Relaxed structures from a DFT study of cleavage through a sheet of Cd on Al sites in the (111) plane of Al (Fm-3m); 3.63 Cd per nm² or 1 per 4 primitive cells of the plane, neutral cell, cut between atomic planes 2.30 Å apart

They can include metastable forms, forms that only their symmetry keeps from distorting, and reference structures, such as a clean host or a free molecule. Many lattices were held, and may come from another functional. Learned potentials proposed many of the starting structures, and made any amorphous part.

A slab (27 Al and 1 Cd atoms), relaxed in r2SCAN with the first 4 atoms held:
28
Lattice="5.6401 0 0 2.82 4.8844 0 0 0 26.3" pbc="T T F"
Al 1.406 0.814 13.158
Al 4.226 0.814 13.158
Al 2.816 3.256 13.158
Al 5.636 3.256 13.158
Al 1.406 0.814 6.205
Al 4.226 0.815 6.194
Al 2.817 3.256 6.194
Al 5.635 3.256 6.194
Al 2.817 1.629 8.53
Al 5.636 1.629 8.53
Al 4.226 4.07 8.53
Al 7.046 4.071 8.527
Al 2.816 0 10.842
Al 5.637 0 10.842
Al 4.226 2.442 10.843
Al 7.046 2.442 10.842
Al 2.817 1.629 15.486
Al 5.635 1.629 15.486
Al 4.226 4.069 15.486
Al 7.046 4.071 15.507
Al 0.005 0.005 17.788
Al 2.807 0.005 17.788
Al 1.406 2.432 17.788
Al 4.226 2.442 17.804
Al 4.226 0.813 20.116
Al 2.815 3.257 20.116
Al 5.637 3.257 20.116
Cd 1.406 0.814 20.675

A periodic cell of the crystal with a sheet of the guest (Al27Cd), relaxed in r2SCAN with its height free:
{"group": "R-3m", "cell": {"a": 5.64, "c": 48.781}, "sites": [["Al", "6c", 0, 0, 0.1431], ["Al", "6c", 0, 0, 0.2855], ["Al", "6c", 0, 0, 0.4296], ["Al", "9e", 0, 0.5, 0], ["Al", "18h", 0.0002, 0.5001, 0.8569], ["Al", "18h", 0.0006, 0.5003, 0.429], ["Al", "18h", 0.0047, 0.5023, 0.2844], ["Cd", "3a", 0, 0, 0]]}
